Relaxed structures: amorphous Ge11Ag6Te60Se23

A learned potential made each cell by melting and quenching, and DFT then relaxed it at 0 K.

A cell of the glass, with its volume free (6 Ag, 11 Ge, 23 Se and 60 Te atoms), relaxed in r2SCAN+rVV10:
100
Lattice="14.8421 0 0 0 14.8421 0 0 0 14.8421" pbc="T T T"
Te 13.761 2.509 0.103
Te 7.807 8.054 0.092
Ge 5.114 13.311 0.065
Te 11.758 6.22 0.272
Se 6.436 3.713 0.439
Se 13.538 13.957 0.489
Ge 11.293 14.833 0.66
Te 8.78 10.558 0.806
Se 2.485 1.524 0.93
Te 13.27 11.484 1.276
Te 3.894 7.017 1.467
Se 11.348 2.046 1.812
Te 5.083 9.588 1.85
Te 8.938 4.409 2.059
Te 9.575 13.48 2.088
Te 0.351 7.227 2.199
Se 5.38 12.712 2.332
Te 4.85 4.073 2.382
Ag 6.587 0.232 2.813
Te 11.185 8.999 2.989
Te 3.837 1.433 3.093
Te 2.653 13.325 3.181
Te 7.815 6.616 3.343
Te 7.973 2.465 3.765
Se 12.471 5.218 3.819
Ge 13.19 7.507 3.852
Te 11.777 13.4 3.924
Te 1.47 5.376 3.996
Ag 10.359 1.099 4.161
Te 14.46 1.563 4.223
Te 5.397 9.409 4.537
Se 0.365 13.95 4.481
Se 3.341 7.248 4.601
Se 8.269 11.368 4.719
Ge 9.872 9.609 5.213
Se 6.688 14.486 5.522
Ge 8.799 5.764 5.578
Te 1.456 10.587 5.6
Te 3.786 12.306 5.594
Ge 10.03 12.637 5.74
Te 11.249 4.852 5.99
Te 5.155 5.856 5.959
Te 13.793 8.574 6.121
Se 2.45 3.206 6.33
Te 8.954 0.123 6.494
Te 2.984 0.294 6.578
Te 14.361 2.447 6.808
Se 7.626 4.178 6.939
Se 11.14 10.823 6.859
Te 8.683 8.021 6.957
Te 13.765 12.681 7.421
Te 14.763 6.241 7.561
Te 11.649 1.999 7.776
Ag 5.897 8.033 7.752
Te 2.291 9.127 7.899
Te 3.55 4.813 7.959
Te 4.743 10.555 8.214
Se 4.723 0.215 8.404
Ag 10.671 6.767 8.457
Te 7.538 12.131 8.51
Te 0.998 14.025 8.843
Te 8.709 4.849 9.255
Se 0.72 4.091 9.38
Te 11.9 13.036 9.487
Te 13.104 7.068 9.612
Te 9.306 10.378 9.904
Te 6.744 6.674 10.095
Te 12.166 0.869 10.214
Te 14.3 9.661 10.183
Se 3.244 7.673 10.328
Te 3.361 0.139 10.609
Te 7.962 1.245 10.657
Ag 5.298 9.39 10.759
Te 6.861 13.506 10.838
Te 5.846 2.96 10.946
Te 0.186 12.673 11.229
Se 12.262 4.226 11.446
Ge 14.638 4.477 11.454
Ge 1.343 8.286 11.555
Se 7.695 9.878 11.81
Te 2.907 12.218 11.778
Te 11.219 8.849 12.117
Te 8.603 5.139 12.426
Se 10.404 12.702 12.574
Te 0.711 2.381 12.695
Se 0.33 6.446 12.804
Te 2.928 4.703 13.177
Se 10.365 0.103 13.255
Ge 7.913 11.955 13.346
Te 4.716 2.495 13.512
Ge 9.88 7.165 13.573
Te 2.07 9.77 13.594
Se 5.431 11.376 13.59
Te 4.72 6.862 13.651
Se 9.669 3.175 13.806
Ge 11.922 3.978 13.785
Te 14.031 10.142 13.803
Ag 11.18 10.679 14.278
Te 2.657 14.113 14.267
Te 7.294 14.689 14.543

A cell of the glass, with its volume free (6 Ag, 11 Ge, 23 Se and 60 Te atoms), relaxed in r2SCAN+rVV10:
100
Lattice="14.8206 0 0 0 14.8206 0 0 0 14.8206" pbc="T T T"
Te 13.204 3.718 0.003
Ge 1.82 11.217 0.039
Ge 4.546 9.008 0.109
Se 3.032 7.172 0.417
Te 8.782 5.173 0.629
Te 10.746 11.287 0.758
Se 2.767 13.293 0.799
Te 14.709 1.264 0.97
Se 0.184 5.266 0.977
Te 5.017 2.964 1.061
Te 13.431 9.47 1.504
Ge 7.113 10.896 1.612
Se 8.74 9.234 1.711
Te 7.716 2.849 1.806
Te 1.383 9.416 1.945
Te 1.444 3.277 2.239
Se 4.917 10.12 2.194
Te 11.055 2.722 2.95
Te 7.929 12.96 2.96
Se 10.218 5.807 3.123
Ag 12.092 7.715 3.268
Te 2.397 12.972 3.311
Te 5.486 14.252 3.332
Se 5.119 4.275 3.388
Se 14.682 12.823 3.487
Te 11.503 14.739 3.487
Ge 14.156 0.379 4.01
Te 2.88 5.539 3.958
Te 14.429 6.687 4.478
Te 10.128 9.239 4.795
Te 2.501 1.449 4.871
Ag 5.238 1.943 4.944
Ge 9.055 6.812 4.934
Te 6.431 6.842 4.99
Te 8.071 1.217 5.146
Te 11.771 12.047 5.227
Se 9.969 2.977 5.324
Te 14.057 4.087 5.356
Te 0.275 10.143 5.602
Te 3.117 10.073 5.629
Te 6.598 10.671 5.562
Ag 9.642 13.831 5.605
Ge 1.864 3.79 5.762
Ag 5.199 13.925 6.055
Se 14.143 0.34 6.545
Ag 11.792 1.637 6.607
Te 6.316 3.743 7.117
Se 9.464 5.906 7.121
Te 0.095 7.826 7.099
Se 11.067 9.155 7.219
Te 7.457 12.707 7.169
Te 2.706 13.251 7.166
Ge 12.768 13.336 7.253
Se 11.592 6.876 7.429
Te 6.534 8.356 7.366
Ge 3.431 6.416 7.84
Se 2.396 4.074 8.074
Ge 3.135 10.834 8.152
Te 12.753 3.91 8.366
Te 10.839 14.525 8.527
Te 6.188 1.65 8.954
Te 5.833 5.737 9.096
Te 14.22 12.162 9.162
Te 2.501 0.305 9.277
Te 9.827 11.66 9.26
Te 1.131 9.552 9.475
Te 0.042 5.363 9.56
Te 5.346 10.415 9.576
Te 8.833 2.357 9.821
Se 2.531 7.277 10.051
Te 8.542 9.191 10.272
Te 13.222 0.632 10.55
Se 5.586 12.802 10.621
Se 13.273 7.247 10.687
Te 12.206 10.982 10.74
Te 11.82 3.067 10.937
Te 4.357 3.035 11.246
Te 3.177 13.36 11.266
Te 11.141 6.21 11.61
Te 4.964 7.656 11.697
Se 0.341 2.023 11.761
Te 9.107 13.405 11.878
Ge 8.238 2.695 12.364
Se 9.89 9.306 12.457
Ag 11.697 14.41 12.562
Se 8.061 5.009 12.818
Te 5.969 1.379 12.935
Se 2.661 4.102 12.975
Te 14.587 11.523 13.18
Se 3.39 10.367 13.292
Te 1.36 0.484 13.469
Ge 9.145 11.34 13.451
Te 4.602 5.615 13.697
Te 13.534 8.553 13.662
Te 10.203 1.78 13.872
Te 6.731 8.052 13.91
Se 6.875 11.71 14.165
Te 11.794 6.317 14.384
Te 8.428 14.494 14.491
Te 12.808 13.114 14.698

A cell of the glass, with its volume free (6 Ag, 11 Ge, 23 Se and 60 Te atoms), relaxed in r2SCAN+rVV10:
100
Lattice="14.7493 0 0 0 14.7493 0 0 0 14.7493" pbc="T T T"
Ge 14.273 9.325 0.063
Te 14.063 14.668 0.08
Se 11.444 6.287 0.2
Se 1.087 11.126 0.195
Ge 13.789 5.726 0.34
Te 8.247 9.312 0.331
Se 8.043 13.657 0.46
Te 10.729 1.887 0.613
Te 5.379 6.805 0.684
Se 0.684 7.394 0.803
Se 4.293 12.993 1.117
Te 7.453 3.97 1.252
Ge 3.705 4.27 1.331
Te 12.114 9.51 1.535
Te 2.541 1.593 1.573
Se 14 4.181 2.143
Te 5.219 0.82 2.436
Te 5.058 10.819 2.431
Te 13.445 13.402 2.497
Te 9.86 3.575 2.65
Se 5.531 3.469 2.981
Te 2.177 10.278 2.97
Te 10.928 14.657 3.007
Se 5.858 7.599 3.103
Se 2.475 5.452 3.189
Te 9.717 11.761 3.381
Te 13.949 9.591 3.937
Te 8.086 0.745 4.038
Ge 13.387 5.582 4.018
Se 11.162 6.448 4.064
Te 1.482 13.548 4.129
Ge 3.959 6.819 4.401
Te 8.868 9.293 4.555
Se 0.163 7.293 4.665
Te 0.501 1.331 4.933
Se 11.974 2.656 4.979
Ag 5.716 11.563 4.993
Te 4.069 14.042 5.145
Te 8.089 13.034 5.294
Te 7.862 3.806 5.427
Te 2.896 9.083 5.367
Se 13.752 4.031 5.843
Te 12.819 12.052 5.899
Te 3.103 2.191 6.046
Te 7.59 6.489 6.339
Ge 10.302 3.678 6.39
Se 11.563 14.219 6.551
Te 4.8 5.769 6.706
Te 11.017 6.193 6.697
Se 10.185 9.78 6.687
Se 2.146 4.501 6.934
Te 5.647 9.981 7.326
Ag 14.207 0.553 7.432
Te 5.703 2.716 7.837
Te 13.84 8.307 7.771
Te 3.468 13.208 7.839
Ag 1.257 10.206 7.879
Se 10.074 2.213 8.196
Te 14.579 12.522 8.195
Te 6.219 13.995 8.294
Te 8.493 8.663 8.544
Te 10.077 13.204 8.519
Ge 2.009 0.649 8.58
Te 3.363 9.07 9.194
Ge 6.332 11.548 9.313
Te 12.161 9.666 9.518
Te 12.905 1.74 9.693
Te 2.268 4.438 9.77
Te 11.348 5.475 9.762
Te 3.992 2.13 9.948
Te 0.114 6.779 9.931
Te 9.057 3.89 10.141
Ge 10.351 7.879 10.355
Ge 11.23 14.591 10.439
Te 8.527 11.335 10.749
Te 1.443 13.7 10.709
Se 6.79 8.434 10.793
Te 5.734 6.136 10.94
Te 4.232 11.472 10.948
Se 1.584 8.444 11.192
Se 12.223 12.779 11.611
Te 0.075 1.174 11.659
Te 5.592 13.943 11.948
Se 9.713 0.717 12.069
Ag 3.491 6.913 12.446
Te 7.932 5.278 12.593
Se 13.439 9.301 12.598
Ag 9.133 7.9 12.654
Te 2.299 4.45 12.886
Te 14.242 4.45 12.858
Te 6.364 10.29 13.328
Te 10.134 13.12 13.321
Te 5.514 2.709 13.412
Te 10.885 4.225 13.507
Te 10.99 9.877 13.521
Se 14.173 12.454 13.564
Te 3.451 0.858 13.747
Ge 6.092 12.832 14.221
Te 3.872 8.85 14.351
Ag 7.74 1.423 14.557

A cell of the glass, with its volume free (6 Ag, 11 Ge, 23 Se and 60 Te atoms), relaxed in r2SCAN+rVV10:
100
Lattice="14.829 0 0 0 14.829 0 0 0 14.829" pbc="T T T"
Te 4.218 3.161 0.051
Se 11.826 7.938 0.134
Se 1.288 8.854 0.144
Ge 6.794 2.505 0.177
Ag 1.211 4.803 0.24
Se 3.16 12.149 0.456
Te 6.862 12.596 0.476
Te 7.017 9.23 0.552
Ge 3.252 14.498 1.004
Se 7.868 4.418 1.165
Se 1.124 0.52 1.326
Ge 7.016 0.259 1.443
Te 4.779 5.843 1.368
Te 14.091 10.124 1.362
Te 13.204 4.188 1.544
Ag 8.887 10.949 1.502
Te 12.11 13.586 1.483
Ag 2.274 2.651 2.15
Ge 12.252 6.565 2.089
Se 11.173 2.703 2.235
Te 2.08 6.231 2.339
Te 5.007 9.126 2.574
Ge 9.846 12.951 2.67
Te 4.852 0.318 3.024
Se 8.829 0.326 3.018
Te 5.115 11.929 3.072
Te 0.783 11.523 3.221
Te 9.928 6.419 3.301
Te 12.553 0.832 3.4
Se 7.656 3.521 3.435
Te 9.857 9.213 3.533
Te 13.913 7.971 3.582
Te 5.169 4.049 4.091
Se 2.094 4.349 4.059
Ag 7.154 8.57 4.284
Te 2.234 9.346 4.642
Te 1.343 0.79 4.906
Te 10.589 12.423 5.189
Te 13.624 5.723 5.422
Te 14.333 13.414 5.449
Te 3.404 11.811 5.566
Te 6.26 6.192 5.682
Te 7.879 12.793 5.875
Ag 10.768 0.311 6.016
Ag 10.929 5.786 6.03
Te 8.762 2.153 6.236
Te 3.873 7.465 6.449
Te 13.635 2.535 6.543
Te 7.196 10.139 6.64
Te 5.156 14.254 6.613
Te 10.614 8.932 6.858
Se 13.077 11.228 7.052
Se 8.949 7.025 7.252
Te 2.608 0.921 7.363
Te 13.038 14.812 7.614
Te 2.245 5.038 7.746
Te 14.818 6.678 7.737
Ge 4.852 10.802 7.686
Te 11.436 3.63 8.034
Te 0.52 10.604 7.969
Se 5.568 3.039 8.261
Te 7.955 2.273 8.878
Te 0.879 2.804 8.942
Te 5.231 13.012 9.093
Te 12.196 8.649 9.178
Te 3.771 8.976 9.269
Te 8.611 12.848 9.38
Te 1.104 12.801 9.592
Se 4.669 1.502 9.81
Te 8.179 8.819 9.836
Se 8.858 4.609 9.867
Te 12.946 4.77 10.086
Te 11.294 12.211 10.336
Te 10.657 1.109 10.884
Te 10.366 7.496 10.912
Te 2.86 2.974 11.102
Te 14.143 0.25 11.395
Se 1.481 6.815 11.464
Se 3.539 10.312 11.572
Ge 1.343 11.232 11.653
Se 14.137 9.952 11.808
Ge 11.936 3.138 11.862
Te 5.07 6.171 11.978
Te 7.159 9.917 12.133
Te 7.735 12.736 12.071
Ge 8.586 4.115 12.22
Te 1.962 0.309 12.298
Te 0.519 4.43 12.516
Se 7.227 2.217 12.634
Ge 10.413 12.665 12.732
Ge 0.178 8.087 12.963
Se 13.704 2.149 13.221
Te 7.572 6.272 13.205
Se 10.58 4.198 13.522
Se 13.139 6.656 13.46
Te 10.7 0.262 13.606
Te 1.065 12.735 13.817
Se 4.475 0.533 13.956
Te 4.07 7.669 14.04
Se 10.975 11.204 14.414

A cell of the glass, with its volume free (6 Ag, 11 Ge, 23 Se and 60 Te atoms), relaxed in r2SCAN+rVV10:
100
Lattice="14.8177 0 0 0 14.8177 0 0 0 14.8177" pbc="T T T"
Te 4.442 5.636 -0.001
Te 14.552 13.671 0.099
Te 8.171 12.037 0.254
Te 6.592 0.805 0.376
Te 1.212 2.498 0.517
Se 13.704 6.472 0.831
Te 12.151 12.551 0.885
Ge 12.771 8.817 1.076
Ag 10.361 14.771 1.095
Ge 11.429 3.802 1.256
Te 5.611 12.415 1.373
Ag 7.946 5.982 1.541
Se 5.162 9.908 1.733
Se 12.343 1.65 1.904
Te 8.882 3.448 1.978
Te 9.522 8.292 2.193
Te 1.765 5.619 2.276
Te 4.612 2.037 2.48
Te 5.468 6.779 2.613
Te 9.184 11.115 2.632
Te 1.366 11.647 2.616
Te 1.489 8.445 2.653
Te 12.15 5.518 3.074
Te 0.507 1.76 3.164
Se 9.365 14.359 3.602
Ag 14.464 4.264 3.898
Se 3.696 5.411 3.949
Se 12.728 10.172 4.04
Se 6.364 3.026 4.055
Se 13.204 13.841 4.1
Te 3.246 12.78 4.308
Te 10.091 3.784 4.494
Ge 14.372 11.772 4.506
Te 2.886 1.81 4.698
Te 4.974 10.349 4.677
Te 14.424 8.005 4.772
Ge 11.035 13.69 5.152
Te 6.819 13.894 5.252
Te 6.099 7.661 5.447
Ge 7.396 1.649 5.895
Te 12.862 2.383 5.9
Te 10.74 11.162 5.923
Te 0.719 5.59 6.078
Te 8.73 8.202 6.098
Te 1.2 11.25 6.524
Te 11.196 0.554 7.206
Te 0.62 2.318 7.234
Te 12.526 8.079 7.297
Te 4.811 13.637 7.28
Se 5.298 2.007 7.374
Se 7.398 4.687 7.417
Te 11.198 4.902 7.413
Te 5.091 10.907 7.557
Se 3.636 5.342 7.666
Te 3.26 7.851 7.669
Te 8.403 11.23 7.783
Ge 9.04 6.33 7.979
Te 0.42 14.486 8.079
Ge 14.125 6.103 8.281
Te 14.1 10.213 8.313
Te 8.478 13.906 8.499
Ge 5.691 5.38 8.915
Te 1.11 7.832 9.555
Ag 14.807 3.841 9.653
Te 6.083 7.835 9.681
Te 6.169 1.686 9.756
Se 11.681 12.05 9.836
Te 13.492 0.299 10.076
Te 9.328 2.697 10.146
Te 11.843 4.213 10.053
Te 10.303 9.808 10.142
Se 2.786 1.438 10.498
Te 8.634 6.981 10.529
Se 2.035 5.524 10.579
Se 2.968 13.915 10.681
Se 5.449 3.937 10.784
Te 9.938 13.595 10.894
Se 0.062 11.866 11.326
Te 12.434 8.398 11.461
Te 0.485 1.85 11.648
Te 6.247 10.448 11.781
Se 2.113 10.839 11.86
Se 6.616 12.965 12.097
Ge 4.383 13.661 12.618
Te 8.53 2.988 12.704
Ge 13.353 10.544 12.661
Te 12.188 1.898 12.78
Te 0.972 6.057 12.886
Ag 8.826 9.952 12.891
Se 11.464 11.974 13.289
Se 4.766 1.091 13.435
Se 8.863 0.602 13.794
Te 6.933 6.407 13.787
Te 2.937 7.754 13.772
Te 12.57 4.713 13.903
Te 3.212 11.828 14.04
Ag 6.309 9.088 14.239
Te 10.502 8.232 14.386
Se 14.605 9.792 14.487
Ge 13.742 1.27 14.777

A cell of the glass, with its volume free (6 Ag, 11 Ge, 23 Se and 60 Te atoms), relaxed in r2SCAN+rVV10:
100
Lattice="14.7463 0 0 0 14.7463 0 0 0 14.7463" pbc="T T T"
Te 6.587 4.167 0.167
Te 10.467 12.299 0.176
Te 7.999 10.973 0.523
Te 9.296 6.602 0.551
Ge 11.349 8.281 0.57
Te 1.335 2.179 0.733
Ge 10.977 4.419 0.82
Te 3.577 7.968 0.942
Te 3.443 12.79 0.873
Te 8.773 2.855 1.341
Te 13.463 6.9 1.314
Se 7.186 13.971 1.388
Te 13.344 1.497 1.949
Te 1.672 4.748 1.876
Te 14.273 13.482 1.899
Se 0.452 10.604 2.054
Te 5.962 1.341 2.341
Se 5.677 7.769 2.622
Te 11.261 9.729 2.737
Se 10.822 0.808 2.751
Te 2.718 11.166 2.991
Te 2.743 0.772 3.177
Te 8.521 10.609 3.264
Te 1.773 7.45 3.394
Ag 12.526 12.176 3.663
Te 11.086 5.379 3.901
Te 5.871 12.125 3.873
Se 8.864 6.764 3.971
Ag 13.258 7.978 3.969
Te 14.283 3.85 4.068
Ag 8.363 13.265 4.512
Te 4.4 6.92 4.606
Te 9.613 2.916 4.712
Te 5.235 4.093 4.758
Te 10.974 14.087 4.849
Te 0.728 14.489 4.822
Te 7.077 1.131 4.944
Te 2.953 2.701 5.298
Se 13.588 10.347 5.334
Te 0.279 6.248 5.567
Se 5.537 10.377 5.735
Te 12.701 2.693 6.277
Ge 9.004 6.51 6.334
Se 9.67 10.3 6.318
Se 1.761 11.524 6.387
Te 11.61 7.07 6.648
Se 4.766 13.938 6.606
Se 8.458 4.213 6.727
Ge 11.923 10.587 6.974
Ge 4.057 11.715 7.05
Se 7.098 7.623 7.257
Te 1.097 9.228 7.405
Te 8.348 12.531 7.416
Te 14.634 1.086 7.485
Se 12.477 12.762 7.767
Ag 12.701 4.829 8.016
Te 3.319 4.725 8.149
Te 3.093 0.322 8.197
Te 7.738 0.614 8.157
Te 3.524 8.506 8.616
Te 5.701 3.3 8.786
Te 11.98 8.812 8.903
Ge 10.443 13.227 8.904
Se 10.2 0.837 9.047
Te 10.252 4.372 9.367
Te 7.908 8.818 9.369
Te 0.052 6.135 9.492
Te 4.242 11.029 9.541
Te 13.331 0.945 10.159
Ag 9.638 6.876 10.247
Ge 2.169 4.892 10.496
Se 14.604 13.462 10.497
Te 5.789 7.342 10.729
Te 3.981 14.52 10.708
Te 14.531 9.868 10.89
Se 10.532 12.062 10.992
Te 5.115 2.34 11.302
Te 12.308 4.139 11.264
Te 1.655 2.542 11.644
Ge 14.323 7.403 11.893
Te 8.068 0.522 12.205
Se 11.881 7.119 12.212
Te 2.22 9.895 12.247
Te 3.472 6.01 12.439
Se 7.399 4.602 12.581
Te 1.273 13.767 12.616
Ge 8.551 6.79 12.654
Se 6.162 12.147 12.716
Ge 10.104 13.691 12.72
Se 6.628 8.37 12.905
Te 10.576 3 13.136
Se 11.476 9.348 13.211
Se 14.715 3.476 13.336
Te 12.174 0.505 13.4
Ag 0.91 5.972 13.834
Se 4.398 0.727 13.928
Te 13.713 12.668 13.881
Ge 6.347 14.219 13.857
Te 4.763 10.575 14.37
Te 0.786 8.768 14.53
